Relaxed crystal structures

ZrTiRh6 (P63/mmc), relaxed in r2SCAN:
{"group": "P6_3/mmc", "cell": {"a": 5.504, "c": 8.902}, "sites": [["Zr", "2c", "1/3", "2/3", 0.25], ["Ti", "2a", 0, 0, 0], ["Rh", "6g", 0.5, 0, 0], ["Rh", "6h", 0.8325, 0.665, 0.25]]}

TiRh2Zn (Fm-3m), relaxed in r2SCAN:
{"group": "Fm-3m", "cell": {"a": 6.045}, "sites": [["Ti", "4a", 0, 0, 0], ["Zn", "4b", 0.5, 0.5, 0.5], ["Rh", "8c", 0.25, 0.25, 0.25]]}

Rh2TiSn (P4/mmm), relaxed in r2SCAN:
{"group": "P4/mmm", "cell": {"a": 4.161, "c": 3.633}, "sites": [["Ti", "1a", 0, 0, 0], ["Sn", "1c", 0.5, 0.5, 0], ["Rh", "2e", 0, 0.5, 0.5]]}

TiRh3In2 (Cmmm), relaxed in r2SCAN:
{"group": "Cmmm", "cell": {"a": 12.928, "b": 4.361, "c": 3.378}, "sites": [["Ti", "2a", 0, 0, 0], ["In", "4g", 0.3341, 0, 0], ["Rh", "2c", 0.5, 0, 0.5], ["Rh", "4h", 0.1562, 0, 0.5]]}

Rh2TiGa (P4/mmm), relaxed in PBEsol:
{"group": "P4/mmm", "cell": {"a": 4.072, "c": 3.351}, "sites": [["Ti", "1a", 0, 0, 0], ["Ga", "1c", 0.5, 0.5, 0], ["Rh", "2e", 0, 0.5, 0.5]]}

Rh2TiIn (P4/mmm), relaxed in r2SCAN:
{"group": "P4/mmm", "cell": {"a": 4.273, "c": 3.413}, "sites": [["Ti", "1a", 0, 0, 0], ["In", "1c", 0.5, 0.5, 0], ["Rh", "2e", 0, 0.5, 0.5]]}

Rh2TiSn (Pmma), relaxed in r2SCAN:
{"group": "Pmma", "cell": {"a": 4.273, "b": 3.411, "c": 8.786}, "sites": [["Ti", "2e", 0.25, 0, 0.1225], ["Sn", "2e", 0.25, 0, 0.6358], ["Rh", "2f", 0.25, 0.5, 0.8913], ["Rh", "2f", 0.25, 0.5, 0.3472]]}

TiRh3Ga2 (Cmmm), relaxed in PBEsol:
{"group": "Cmmm", "cell": {"a": 12.157, "b": 4.128, "c": 3.284}, "sites": [["Ti", "2a", 0, 0, 0], ["Ga", "4g", 0.3357, 0, 0], ["Rh", "2c", 0.5, 0, 0.5], ["Rh", "4h", 0.1663, 0, 0.5]]}

Rh2TiGa (C2/m), relaxed in PBEsol:
{"group": "C2/m", "cell": {"a": 8.872, "b": 5.739, "c": 4.397, "beta": 97.36}, "sites": [["Ga", "4i", 0.8675, 0, 0.2495], ["Ti", "4i", 0.3654, 0, 0.2439], ["Rh", "8j", 0.1166, 0.2512, 0.2537]]}

Ti2Rh3Ga (C2/m), relaxed in PBEsol:
{"group": "C2/m", "cell": {"a": 8.873, "b": 5.768, "c": 7.328, "beta": 115.82}, "sites": [["Ga", "4i", 0.9164, 0, 0.1719], ["Ti", "4i", 0.4135, 0, 0.1649], ["Ti", "4i", 0.759, 0, 0.4991], ["Rh", "8j", 0.1661, 0.2476, 0.1638], ["Rh", "4h", 0, 0.258, 0.5]]}

Rh2TiGa (C2/m), relaxed in r2SCAN:
{"group": "C2/m", "cell": {"a": 8.911, "b": 5.779, "c": 4.411, "beta": 97.16}, "sites": [["Ga", "4i", 0.8686, 0, 0.2506], ["Ti", "4i", 0.3656, 0, 0.2433], ["Rh", "8j", 0.1172, 0.2516, 0.2533]]}

Rh2TiIn (C2/m), relaxed in r2SCAN:
{"group": "C2/m", "cell": {"a": 9.194, "b": 6.05, "c": 4.509, "beta": 96.63}, "sites": [["In", "4i", 0.8718, 0, 0.2489], ["Ti", "4i", 0.3711, 0, 0.249], ["Rh", "8j", 0.1182, 0.2639, 0.2489]]}

Rh2TiIn (C2/m), relaxed in PBEsol:
{"group": "C2/m", "cell": {"a": 9.158, "b": 5.993, "c": 4.497, "beta": 97.04}, "sites": [["In", "4i", 0.8708, 0, 0.2479], ["Ti", "4i", 0.3706, 0, 0.2493], ["Rh", "8j", 0.1174, 0.2633, 0.2498]]}

Ti5Rh8Ga3 (Cm), relaxed in r2SCAN:
{"group": "Cm", "cell": {"a": 8.899, "b": 5.804, "c": 8.882, "beta": 96.91}, "sites": [["Ga", "2a", 0.869, 0, 0.126], ["Ga", "2a", 0.1402, 0, 0.3785], ["Ga", "2a", 0.8826, 0, 0.6299], ["Ti", "2a", 0.1243, 0, 0.8777], ["Ti", "2a", 0.3682, 0, 0.1279], ["Ti", "2a", 0.6417, 0, 0.3806], ["Ti", "2a", 0.3811, 0, 0.6244], ["Ti", "2a", 0.6381, 0, 0.8842], ["Rh", "4b", 0.1162, 0.2513, 0.1348], ["Rh", "4b", 0.8907, 0.2496, 0.3782], ["Rh", "4b", 0.1335, 0.249, 0.627], ["Rh", "4b", 0.8823, 0.2562, 0.8752]]}

Ti7Rh10Ga3 (Cm), relaxed in r2SCAN:
{"group": "Cm", "cell": {"a": 8.848, "b": 5.848, "c": 11.457, "beta": 105.1}, "sites": [["Ga", "2a", 0.988, 0, 0.998], ["Ti", "2a", 0.4899, 0, 0.0004], ["Rh", "4b", 0.2388, 0.2497, -0.0013], ["Ga", "2a", 0.3207, 0, 0.196], ["Ti", "2a", 0.8204, 0, 0.1962], ["Rh", "4b", 0.0717, 0.249, 0.1955], ["Ga", "2a", 0.1102, 0, 0.394], ["Ti", "2a", 0.6087, 0, 0.3914], ["Rh", "4b", 0.3596, 0.25, 0.3939], ["Ti", "2a", 0.4101, 0, 0.6003], ["Ti", "2a", 0.9164, 0, 0.601], ["Rh", "4b", 0.1633, 0.2525, 0.5844], ["Ti", "2a", 0.1773, 0, 0.7913], ["Ti", "2a", 0.6823, 0, 0.7923], ["Rh", "4b", 0.4294, 0.2484, 0.8077]]}

Ti7Rh10Ga3 (P4/mmm), relaxed in r2SCAN:
{"group": "P4/mmm", "cell": {"a": 4.125, "c": 16.81}, "sites": [["Ga", "1a", 0, 0, 0], ["Ti", "1c", 0.5, 0.5, 0], ["Ti", "2g", 0, 0, 0.1963], ["Ga", "2h", 0.5, 0.5, 0.1962], ["Ti", "2g", 0, 0, 0.3988], ["Ti", "2h", 0.5, 0.5, 0.3963], ["Rh", "4i", 0, 0.5, 0.0982], ["Rh", "4i", 0, 0.5, 0.2933], ["Rh", "2e", 0, 0.5, 0.5]]}

Ti7Rh10Ga3 (C2/m), relaxed in r2SCAN:
{"group": "C2/m", "cell": {"a": 22.987, "b": 4.286, "c": 5.947, "beta": 97.64}, "sites": [["Ga", "2a", 0, 0, 0], ["Ti", "2c", 0, 0, 0.5], ["Rh", "4i", 0.5, 0, 0.2526], ["Ga", "4i", 0.5946, 0, 0.548], ["Ti", "4i", 0.5944, 0, 0.0494], ["Rh", "4i", 0.0956, 0, 0.2975], ["Rh", "4i", 0.0956, 0, 0.8007], ["Ti", "4i", 0.207, 0, 0.1064], ["Ti", "4i", 0.204, 0, 0.605], ["Rh", "4i", 0.6854, 0, 0.344], ["Rh", "4i", 0.6846, 0, 0.8457]]}
